Relaxed structures: R-3m RbDyO2(0001) on F-43m InP(110)

12 cells of RbDyO2(0001) on 5 of InP(110), with [11-20] along [1-11]; the film is strained by +0.1% and −2.0% in the plane and +0.5% along its normal. The learned potential PET-MAD placed the film on the substrate, for up to three pairs of terminations. DFT then relaxed up to 6 Å on each side of the interface, with the rest of the substrate held and the rest of the film rigid, and the same atoms of each slab alone.

The interface (36 Dy, 55 In, 72 O, 55 P and 36 Rb atoms), relaxed in r2SCAN+rVV10:
254
Lattice="-8.3241 5.886 0 -4.162 -11.772 0 0 0 57.6" pbc="T T F"
P -6.245 -7.537 7.072
P -10.407 -1.651 7.072
P -6.245 -1.651 7.072
P -2.083 -1.651 7.072
P -6.245 4.235 7.072
In -8.327 -6.304 7.733
In -4.165 -6.304 7.733
In -8.327 -0.418 7.733
In -4.165 -0.418 7.733
In -8.327 5.468 7.733
In -6.24 -8.842 9.292
In -10.403 -2.956 9.292
In -6.24 -2.956 9.292
In -2.079 -2.956 9.292
In -6.24 2.93 9.292
P -4.16 -10.306 9.392
P -8.322 -4.42 9.392
P -4.16 -4.42 9.392
P -8.322 1.466 9.392
P -4.16 1.466 9.392
P -6.242 -7.389 11.426
P -10.404 -1.503 11.426
P -6.242 -1.503 11.426
P -2.08 -1.503 11.426
P -6.242 4.383 11.426
In -8.322 -5.907 11.486
In -4.16 -5.907 11.486
In -8.322 -0.021 11.486
In -4.16 -0.021 11.486
In -8.322 5.865 11.486
P -4.162 -10.3 13.532
In -6.243 -8.829 13.532
P -8.324 -4.414 13.532
P -4.162 -4.415 13.532
In -10.405 -2.943 13.532
In -6.243 -2.943 13.532
In -2.081 -2.943 13.532
P -8.324 1.471 13.532
P -4.162 1.471 13.532
In -6.243 2.943 13.532
P -6.243 -7.357 15.613
In -8.324 -5.886 15.613
In -4.162 -5.886 15.613
P -10.405 -1.472 15.613
P -6.243 -1.472 15.613
P -2.081 -1.472 15.613
In -8.324 0 15.613
In -4.162 0 15.613
In 0 0 15.613
P -6.243 4.414 15.613
P -4.162 -10.3 17.694
In -6.243 -8.829 17.694
P -8.324 -4.414 17.694
P -4.162 -4.415 17.694
In -10.405 -2.943 17.694
In -6.243 -2.943 17.694
In -2.081 -2.943 17.694
P -8.324 1.471 17.694
P -4.162 1.471 17.694
In -6.243 2.943 17.694
P -6.243 -7.357 19.775
In -8.324 -5.886 19.775
In -4.162 -5.886 19.775
P -10.405 -1.472 19.775
P -6.243 -1.472 19.775
P -2.081 -1.472 19.775
In -8.324 0 19.775
In -4.162 0 19.775
In 0 0 19.775
P -6.243 4.414 19.775
P -4.162 -10.3 21.856
In -6.243 -8.829 21.856
P -8.324 -4.414 21.856
P -4.162 -4.415 21.856
In -10.405 -2.943 21.856
In -6.243 -2.943 21.856
In -2.081 -2.943 21.856
P -8.324 1.471 21.856
P -4.162 1.471 21.856
In -6.243 2.943 21.856
In -8.324 -5.909 23.917
In -4.164 -5.914 23.907
In -8.321 -0.029 23.912
In -4.166 -0.029 23.907
In -8.322 5.86 23.909
P -6.243 -7.391 23.969
P -10.405 -1.504 23.97
P -6.244 -1.511 23.977
P -2.079 -1.502 23.964
P -6.243 4.381 23.973
P -4.16 -10.311 26.002
P -8.329 -4.427 26.017
P -4.169 -4.407 25.987
P -8.324 1.447 26.012
P -4.17 1.484 25.984
In -6.239 -8.825 26.114
In -10.409 -2.938 26.113
In -6.254 -2.927 26.139
In -2.076 -2.949 26.096
In -6.26 2.957 26.124
In -8.353 -6.363 27.62
In -4.174 -6.31 27.609
In -4.184 -0.441 27.577
In -8.327 5.45 27.644
In -8.333 -0.458 27.655
P -6.245 -7.532 28.338
P -10.431 -1.649 28.341
P -2.099 -1.641 28.305
P -6.239 -1.641 28.382
P -6.267 4.215 28.381
Rb -4.233 -7.72 31.463
Rb -6.979 -5.712 31.483
Rb -9.732 -3.704 31.454
Rb -3.569 -0.88 31.485
Rb -6.264 1.197 31.456
Rb -9.039 3.152 31.458
O -3.438 -9.524 33.322
O -6.218 -7.558 33.332
O -8.985 -5.594 33.325
O -2.748 -2.655 33.324
O -5.526 -0.691 33.333
O -8.289 1.273 33.316
O -3.176 -6.202 33.422
O -5.947 -4.235 33.433
O -8.721 -2.274 33.432
O -2.483 0.663 33.422
O -5.254 2.632 33.432
O -8.026 4.596 33.433
Dy -5.467 -9.444 34.41
Dy -8.24 -7.477 34.413
Dy -11.011 -5.514 34.405
Dy -1.996 -4.537 34.398
Dy -4.773 -2.575 34.423
Dy -7.545 -0.609 34.405
Dy -5.102 -5.989 34.567
Dy -7.879 -4.024 34.571
Dy -10.654 -2.062 34.564
Dy -1.635 -1.081 34.564
Dy -4.41 0.879 34.566
Dy -7.185 2.843 34.569
O -4.627 -11.196 35.632
O -7.399 -9.237 35.634
O -10.175 -7.272 35.635
O -3.929 -4.331 35.633
O -6.707 -2.367 35.638
O -9.484 -0.403 35.629
O -4.321 -7.825 35.692
O -7.095 -5.86 35.696
O -9.871 -3.897 35.693
O -3.626 -0.956 35.695
O -6.403 1.007 35.694
O -9.178 2.967 35.689
Rb -3.499 -9.603 37.744
Rb -6.274 -7.641 37.744
Rb -3.153 -6.169 37.744
Rb -9.049 -5.679 37.744
Rb -5.927 -4.207 37.744
Rb -2.806 -2.736 37.744
Rb -8.702 -2.245 37.744
Rb -5.58 -0.774 37.744
Rb -2.459 0.698 37.744
Rb -8.355 1.188 37.744
Rb -5.234 2.66 37.744
Rb -8.008 4.622 37.744
O -5.463 -9.436 39.843
O -8.237 -7.474 39.843
O -5.116 -6.002 39.843
O -11.012 -5.512 39.843
O -1.994 -4.531 39.843
O -7.891 -4.04 39.843
O -4.769 -2.569 39.843
O -10.665 -2.078 39.843
O -1.647 -1.097 39.843
O -7.544 -0.607 39.843
O -4.422 0.865 39.843
O -7.197 2.827 39.843
Dy -4.655 -11.238 40.999
Dy -7.43 -9.276 40.999
Dy -4.309 -7.804 40.999
Dy -10.205 -7.314 40.999
Dy -7.083 -5.842 40.999
Dy -3.962 -4.371 40.999
Dy -9.858 -3.88 40.999
Dy -6.736 -2.409 40.999
Dy -3.615 -0.937 40.999
Dy -9.511 -0.447 40.999
Dy -6.39 1.025 40.999
Dy -9.164 2.987 40.999
O -3.502 -9.606 42.156
O -6.277 -7.644 42.156
O -3.155 -6.172 42.156
O -9.051 -5.682 42.156
O -5.93 -4.21 42.156
O -2.808 -2.739 42.156
O -8.704 -2.248 42.156
O -5.583 -0.777 42.156
O -2.461 0.695 42.156
O -8.358 1.185 42.156
O -5.236 2.657 42.156
O -8.011 4.619 42.156
Rb -5.465 -9.439 44.254
Rb -8.24 -7.477 44.254
Rb -5.118 -6.006 44.254
Rb -11.014 -5.515 44.254
Rb -1.996 -4.534 44.254
Rb -7.893 -4.044 44.254
Rb -4.771 -2.572 44.254
Rb -10.667 -2.082 44.254
Rb -1.65 -1.101 44.254
Rb -7.546 -0.61 44.254
Rb -4.424 0.861 44.254
Rb -7.199 2.823 44.254
O -4.304 -7.794 46.303
O -7.079 -5.832 46.303
O -9.854 -3.87 46.303
O -3.611 -0.927 46.303
O -6.385 1.035 46.303
O -9.16 2.997 46.303
O -4.69 -11.283 46.355
O -7.465 -9.321 46.355
O -10.24 -7.359 46.355
O -3.997 -4.416 46.355
O -6.771 -2.454 46.355
O -9.546 -0.492 46.355
Dy -3.52 -9.63 47.433
Dy -6.295 -7.668 47.433
Dy -9.069 -5.706 47.433
Dy -2.826 -2.764 47.433
Dy -5.601 -0.802 47.433
Dy -8.376 1.16 47.433
Dy -3.158 -6.175 47.587
Dy -5.933 -4.212 47.587
Dy -8.707 -2.25 47.587
Dy -2.464 0.693 47.587
Dy -5.239 2.655 47.587
Dy -8.014 4.617 47.587
O -5.453 -9.419 48.583
O -8.228 -7.457 48.583
O -11.002 -5.495 48.583
O -1.985 -4.514 48.583
O -4.759 -2.552 48.583
O -7.534 -0.59 48.583
O -5.179 -6.089 48.685
O -7.954 -4.127 48.685
O -10.729 -2.165 48.685
O -1.711 -1.184 48.685
O -4.486 0.778 48.685
O -7.261 2.74 48.685
Rb -4.416 -7.953 50.526
Rb -7.191 -5.991 50.526
Rb -9.965 -4.029 50.526
Rb -3.722 -1.086 50.526
Rb -6.497 0.876 50.526
Rb -9.271 2.838 50.526

The strained slab of R-3m RbDyO2(0001) alone (36 Dy, 72 O and 36 Rb atoms), relaxed in r2SCAN+rVV10:
144
Lattice="-8.3241 5.886 0 -4.162 -11.772 0 0 0 33.6" pbc="T T F"
Rb -4.209 -7.665 7.335
Rb -6.984 -5.703 7.335
Rb -9.759 -3.741 7.335
Rb -3.516 -0.798 7.335
Rb -6.29 1.164 7.335
Rb -9.065 3.126 7.335
O -3.441 -9.519 9.096
O -6.215 -7.557 9.096
O -8.99 -5.595 9.096
O -2.747 -2.652 9.096
O -5.522 -0.69 9.096
O -8.296 1.272 9.096
O -3.175 -6.2 9.21
O -5.95 -4.237 9.21
O -8.724 -2.276 9.21
O -2.481 0.667 9.21
O -5.256 2.629 9.21
O -8.031 4.591 9.21
Dy -5.468 -9.443 10.211
Dy -8.243 -7.481 10.211
Dy -11.018 -5.519 10.211
Dy -2 -4.538 10.211
Dy -4.775 -2.576 10.211
Dy -7.55 -0.614 10.211
Dy -5.104 -5.984 10.376
Dy -7.878 -4.022 10.376
Dy -10.653 -2.06 10.376
Dy -1.635 -1.079 10.376
Dy -4.41 0.883 10.376
Dy -7.185 2.845 10.376
O -4.627 -11.196 11.422
O -7.402 -9.234 11.422
O -10.176 -7.272 11.422
O -3.933 -4.329 11.422
O -6.708 -2.367 11.422
O -9.483 -0.405 11.422
O -4.326 -7.828 11.48
O -7.101 -5.866 11.48
O -9.876 -3.904 11.48
O -3.633 -0.961 11.48
O -6.407 1.001 11.48
O -9.182 2.963 11.48
Rb -3.502 -9.606 13.546
Rb -6.277 -7.644 13.546
Rb -3.156 -6.172 13.546
Rb -9.052 -5.682 13.546
Rb -5.93 -4.21 13.546
Rb -2.809 -2.739 13.546
Rb -8.705 -2.248 13.546
Rb -5.583 -0.777 13.546
Rb -2.462 0.695 13.546
Rb -8.358 1.185 13.546
Rb -5.237 2.657 13.546
Rb -8.011 4.619 13.546
O -5.466 -9.439 15.645
O -8.24 -7.477 15.645
O -5.119 -6.005 15.645
O -11.015 -5.515 15.645
O -1.997 -4.534 15.645
O -7.894 -4.043 15.645
O -4.772 -2.572 15.645
O -10.668 -2.081 15.645
O -1.651 -1.1 15.645
O -7.547 -0.61 15.645
O -4.425 0.862 15.645
O -7.2 2.824 15.645
Dy -4.658 -11.241 16.801
Dy -7.433 -9.279 16.801
Dy -4.312 -7.807 16.801
Dy -10.208 -7.317 16.801
Dy -7.086 -5.845 16.801
Dy -3.965 -4.374 16.801
Dy -9.861 -3.883 16.801
Dy -6.739 -2.412 16.801
Dy -3.618 -0.94 16.801
Dy -9.514 -0.45 16.801
Dy -6.393 1.022 16.801
Dy -9.167 2.984 16.801
O -3.505 -9.609 17.958
O -6.28 -7.647 17.958
O -3.158 -6.175 17.958
O -9.054 -5.685 17.958
O -5.933 -4.213 17.958
O -2.811 -2.742 17.958
O -8.707 -2.251 17.958
O -5.586 -0.78 17.958
O -2.464 0.692 17.958
O -8.361 1.182 17.958
O -5.239 2.654 17.958
O -8.014 4.616 17.958
Rb -5.468 -9.442 20.055
Rb -8.243 -7.48 20.055
Rb -5.121 -6.009 20.055
Rb -11.017 -5.518 20.055
Rb -1.999 -4.537 20.055
Rb -7.896 -4.047 20.055
Rb -4.774 -2.575 20.055
Rb -10.67 -2.085 20.055
Rb -1.653 -1.104 20.055
Rb -7.549 -0.613 20.055
Rb -4.427 0.858 20.055
Rb -7.202 2.82 20.055
O -4.307 -7.797 22.105
O -7.082 -5.835 22.105
O -9.857 -3.873 22.105
O -3.614 -0.93 22.105
O -6.388 1.032 22.105
O -9.163 2.994 22.105
O -4.693 -11.286 22.157
O -7.468 -9.324 22.157
O -10.243 -7.362 22.157
O -4 -4.419 22.157
O -6.774 -2.457 22.157
O -9.549 -0.495 22.157
Dy -3.523 -9.633 23.235
Dy -6.298 -7.671 23.235
Dy -9.072 -5.709 23.235
Dy -2.829 -2.766 23.235
Dy -5.604 -0.804 23.235
Dy -8.379 1.158 23.235
Dy -3.161 -6.177 23.389
Dy -5.936 -4.215 23.389
Dy -8.71 -2.253 23.389
Dy -2.467 0.69 23.389
Dy -5.242 2.652 23.389
Dy -8.017 4.614 23.389
O -5.456 -9.422 24.385
O -8.231 -7.46 24.385
O -11.005 -5.498 24.385
O -1.988 -4.517 24.385
O -4.762 -2.555 24.385
O -7.537 -0.593 24.385
O -5.182 -6.092 24.487
O -7.957 -4.129 24.487
O -10.732 -2.168 24.487
O -1.714 -1.186 24.487
O -4.489 0.776 24.487
O -7.263 2.737 24.487
Rb -4.419 -7.956 26.328
Rb -7.193 -5.994 26.328
Rb -9.968 -4.032 26.328
Rb -3.725 -1.089 26.328
Rb -6.5 0.873 26.328
Rb -9.274 2.835 26.328
